Relaxed surfaces of CaBi3O6 (R-3)

Miller indices refer to the conventional cell with roughly a = 9.9 Å, c = 11.7 Å. A slab's termination, or an adsorbate's site, needn't be the most stable one. Unless it was free, the lattice is the bulk crystal's, which may come from another functional.

A (10-11) slab (12 Bi, 4 Ca and 24 O atoms), relaxed in r2SCAN with the first 15 atoms held:
40
Lattice="6.8467 0 0 -0.0321 6.8466 0 0 0 28.0208" pbc="T T F"
Ca 3.359 3.375 11.608
Bi 0.257 5.129 11.945
O 1.303 2.498 12.499
O 2.455 5.427 12.481
O 6.118 0.023 12.793
Bi 3.702 0.275 13.364
O 4.226 2.475 13.664
O -0.006 4.546 14.357
Bi 1.59 3.023 14.7
O 2.172 0.611 14.955
Ca 6.75 6.782 15.032
O 4.514 6.107 15.109
Bi 5.096 3.694 15.363
O 6.692 2.171 15.707
O 2.46 4.243 16.399
O 0.13 4.658 7.757
Bi 1.652 3.101 7.985
O 2.252 0.853 8.183
Ca 0.033 6.843 8.243
O 4.746 6.051 8.472
Bi 5.166 3.909 8.578
O 6.787 2.232 8.955
O 2.469 4.061 9.618
Bi 3.133 6.615 9.698
O 0.538 6.727 10.449
O 5.393 4.127 10.68
O 4.31 1.283 10.805
Bi 6.479 1.629 11.252
Bi 2.798 6.332 16.706
O 0.728 6.407 17.173
O 3.612 1.134 17.711
O 5.651 3.998 17.683
Bi 6.388 1.883 18.284
Ca 3.299 3.397 18.457
O 2.938 5.607 18.71
Bi 0.241 5.109 18.884
O 1.159 2.925 19.079
O 5.657 6.556 19.66
O 4.825 2.344 19.778
Bi 3.813 0.459 19.932

A (10-11) slab (24 Bi, 8 Ca and 48 O atoms), relaxed in r2SCAN with the first 32 atoms held:
80
Lattice="6.8467 0 0 0.0643 13.6932 0 0 0 28.713" pbc="T T F"
O 2.487 2.609 11.622
O 2.519 9.456 11.622
O 4.579 6.831 12.314
O 4.611 13.678 12.314
Bi 3.048 5.242 12.658
Bi 3.08 12.089 12.658
O 0.633 4.672 12.912
O 0.665 11.519 12.912
Ca 6.782 0.065 12.989
Ca 6.815 6.911 12.989
O 6.118 2.304 13.066
O 6.15 9.15 13.066
Bi 3.702 1.734 13.321
Bi 3.734 8.58 13.321
O 2.172 0.145 13.664
O 2.204 6.991 13.664
O 4.263 4.367 14.357
O 4.296 11.213 14.357
Bi 6.461 3.833 14.657
Bi 6.493 10.679 14.657
O 6.724 6.247 15.228
O 6.756 13.093 15.228
O 4.226 1.444 15.522
O 1.303 2.609 15.54
O 4.258 8.29 15.522
O 1.335 9.456 15.54
Bi 1.59 0.41 16.076
Bi 1.622 7.257 16.076
Ca 3.359 3.504 16.413
Ca 3.391 10.351 16.413
Bi 5.128 6.598 16.749
Bi 5.16 13.444 16.749
Bi 6.675 4.176 7.524
Bi 6.336 10.677 8.054
O 0.25 6.09 8.215
O 4.466 11.717 8.217
O 0.271 12.54 8.327
O 4.962 4.406 8.633
O 1.07 3.138 8.805
O 3.847 1.216 9.014
O 4.135 8.048 9.024
Bi 1.639 0.249 9.124
Bi 1.777 7.26 9.197
O 1.2 9.811 9.269
Ca 3.226 3.315 9.445
Ca 3.419 10.223 9.564
Bi 4.95 13.272 9.747
Bi 5.072 6.435 9.888
O 2.868 5.651 10.239
O 5.681 10.555 10.274
O 2.825 12.508 10.318
O 0.403 0.795 10.808
O 0.355 7.667 10.833
Bi 0.398 2.959 11.235
Bi 0.453 9.79 11.315
O 5.567 4.183 16.988
O 5.487 11.362 17.103
O 2.685 12.431 17.233
O 2.534 5.541 17.325
O 6.824 0.687 17.523
O 6.866 7.521 17.609
Bi 0.135 3.239 18.304
Bi 0.152 10.16 18.339
O 2.634 9.425 18.38
O 2.977 3.234 18.659
O 4.529 0.056 18.771
O 4.357 6.81 19.209
Bi 2.663 5.389 19.421
Bi 2.853 12.462 19.4
O 0.606 4.938 19.527
O 0.692 11.804 19.528
Ca 6.638 0.214 19.755
O 5.797 2.422 19.849
Ca 6.593 7.034 19.836
O 5.79 9.226 19.77
O 1.988 0.599 19.924
Bi 3.543 8.661 20.06
O 1.949 7.159 20.296
Bi 3.715 2.334 20.373
O 3.471 4.423 21.008

A (11-20) slab (18 Bi, 6 Ca and 36 O atoms), relaxed in r2SCAN with the first 24 atoms held:
60
Lattice="6.8467 0 0 -0.0643 9.6597 0 0 0 29.57" pbc="T T F"
O 4.258 5.652 12.021
Bi 1.622 6.773 12.363
Bi 5.128 7.716 12.355
O 2.492 8.838 12.696
O 6.15 3.305 13.144
Bi 3.734 3.887 13.368
O 5.415 9.647 13.535
O 6.724 6.885 13.677
Bi 0.321 1.476 13.779
O 2.519 2.066 13.946
O 2.204 5.252 14.252
Ca 3.423 0 14.785
Ca -0.032 4.83 14.785
O 4.579 4.408 15.318
O 4.263 7.594 15.624
Bi 6.461 8.183 15.791
O 0.059 2.774 15.893
O 1.367 0.013 16.035
Bi 3.048 5.772 16.202
O 0.633 6.355 16.426
O 4.29 0.822 16.874
Bi 1.655 1.944 17.215
Bi 5.16 2.886 17.207
O 2.524 4.008 17.549
Bi 1.462 2.034 7.81
O 2.311 3.712 8.364
O 5.848 7.913 8.385
Bi 3.719 8.412 8.57
O 6.619 2.16 9.029
Bi 0.272 6.333 9.056
O 2.142 0.509 9.251
O 5.688 4.897 9.582
O 2.766 6.921 9.581
Ca 6.652 9.646 9.891
Ca 3.432 4.748 9.965
O 4.452 9.256 10.395
Bi 6.45 3.326 10.859
O 0.056 7.532 10.929
O 4.451 2.768 10.983
O 1.214 4.617 11.116
Bi 3.008 0.925 11.307
O 0.567 1.48 11.565
O 6.215 8.179 18.005
Bi 3.774 8.735 18.263
O 5.568 5.042 18.454
O 6.726 2.127 18.641
O 2.331 6.892 18.587
Bi 0.333 6.334 18.712
O 2.331 0.403 19.175
Ca 3.35 4.912 19.605
Ca 0.13 0.013 19.679
O 4.017 2.739 19.989
O 1.095 4.762 19.988
O 4.64 9.151 20.319
Bi 6.511 3.327 20.514
O 0.164 7.5 20.541
Bi 3.063 1.247 21
O 0.935 1.747 21.186
O 4.471 5.948 21.206
Bi 5.32 7.626 21.76

A (01-12) slab (18 Bi, 6 Ca and 36 O atoms), relaxed in r2SCAN with the first 25 atoms held:
60
Lattice="6.8467 0 0 0 9.7054 0 0 0 29.6318" pbc="T T F"
O 4.231 8.866 12.34
O 6.841 3.744 12.35
Bi 5.096 2.43 12.462
O 6.085 6.494 12.881
Bi 6.429 8.7 12.929
Bi 3.67 6.269 13.463
O 2.46 2.089 13.584
O 4.514 4.32 13.984
Ca 3.327 0 14.406
O 5.383 1.25 14.393
Ca 6.75 4.853 14.406
O 1.271 8.456 14.419
O 2.14 5.386 14.828
O 4.194 7.617 15.228
Bi 2.984 3.436 15.348
Bi 0.225 1.006 15.882
O 0.568 3.211 15.931
Bi 1.558 7.275 16.349
O 2.423 0.839 16.472
O 6.66 5.961 16.461
O 4.199 4.014 17.17
O 6.809 8.597 17.18
Bi 5.064 7.283 17.292
O 6.053 1.641 17.711
Bi 6.397 3.847 17.759
O 4.353 4.064 7.876
Bi 6.459 4.306 8.12
Bi 4.122 1.972 8.535
O 6.267 2.199 8.593
O 2.698 7.192 9.312
O 4.799 9.511 9.335
Ca 0.08 0.134 9.616
O 1.156 4.402 9.703
Ca 3.415 5.075 9.68
O 5.681 5.675 9.791
O 2.209 0.625 10.096
O 3.978 2.88 10.402
Bi 3.327 8.687 10.437
O 0.597 7.964 11.114
Bi 0.37 5.794 11.158
Bi 1.664 2.459 11.596
O 6.757 1.049 11.723
O 2.282 5.47 11.853
Bi 3.585 1.313 18.181
O 4.329 9.099 18.752
O 2.149 6.809 18.883
Ca 6.582 0.04 19.344
Ca 3.527 4.925 19.277
O 5.685 5.996 19.4
O 1.377 3.957 19.657
O 1.951 0.844 19.757
O 3.979 3.122 20.537
Bi 0.56 5.886 20.509
Bi 2.732 8.096 20.472
O 0.597 8.034 20.767
O 6.48 1.753 21.04
Bi 1.726 2.45 21.106
O 2.446 6.033 21.377
O 6.563 4.652 21.987
Bi 5.267 3.022 22.122

A (11-23) slab (24 Bi, 8 Ca and 48 O atoms), relaxed in r2SCAN with the first 29 atoms held:
80
Lattice="6.8467 0 0 0.0321 15.3383 0 0 0 27.0283" pbc="T T F"
O 6.118 8.208 11.545
O 6.724 12.701 11.719
O 4.263 10.63 11.779
O 4.546 5.797 11.907
Bi 3.702 7.811 12.027
Bi 1.622 13.984 12.027
Bi 6.461 10.286 12.286
Ca 6.782 6.17 12.475
Bi 0.257 2.054 12.665
Bi 3.016 4.529 12.924
Bi 5.128 13.694 12.924
O 2.172 6.543 13.044
O 2.455 1.71 13.172
O 6.873 14.977 13.232
O 0.601 4.132 13.406
O 1.303 9.586 13.622
O 2.492 13.017 13.881
Ca 3.359 10.776 14.004
O 4.226 8.535 14.126
O 5.415 11.966 14.385
O 6.085 2.081 14.601
O 4.231 4.503 14.835
O 6.692 6.575 14.775
O 4.546 15.009 14.963
Bi 3.67 1.685 15.083
Bi 1.59 7.857 15.083
Bi 6.429 4.159 15.342
Ca 6.75 0.043 15.532
Bi 0.257 11.265 15.721
O 1.202 7.195 7.966
Ca 3.383 8.086 8.131
O 2.599 10.252 8.177
O 0.281 2.966 8.582
Bi 1.534 5.103 8.709
O 3.623 5.892 8.686
O 5.414 8.706 8.796
O 4.337 1.5 8.912
O 6.206 14.63 8.905
Bi 4.008 14.226 8.996
O 4.718 12.193 9.232
Bi 6.296 1.348 9.389
Ca 0.058 12.338 9.396
Bi 0.314 8.203 9.628
Bi 4.768 4.672 9.899
Bi 3.189 10.926 9.949
O 2.205 12.767 10.048
O 0.246 5.982 10.181
O 2.332 8.258 10.281
O 0.602 10.324 10.373
O 2.804 3.988 10.516
O 0.987 0.958 10.78
Ca 3.233 1.668 10.893
O 4.064 14.821 10.976
O 5.52 2.379 11.332
Bi 5.057 7.567 15.917
O 2.196 0.335 16.008
Bi 3.105 13.761 15.972
O 6.756 8.905 16.223
O 2.662 10.561 16.201
O 1.552 3.076 16.29
O 0.599 13.376 16.489
Ca 3.307 4.637 16.99
O 2.555 6.826 16.988
O 4.272 2.34 17.117
O 5.463 5.408 17.551
O 6.086 11.351 17.7
O 6.729 0.475 17.834
O 4.607 14.173 17.9
O 4.467 8.829 18.062
Bi 3.486 10.668 18.079
Bi 1.444 2.259 18.215
Bi 6.478 13.423 18.351
Ca 6.664 9.184 18.485
Bi 4.988 1.215 18.707
O 1.669 4.45 18.738
O 6.387 2.804 19.025
Bi 2.652 7.403 18.988
O 1.992 9.451 18.98
O 0.54 7.172 19.194
Bi 6.573 5.168 19.294
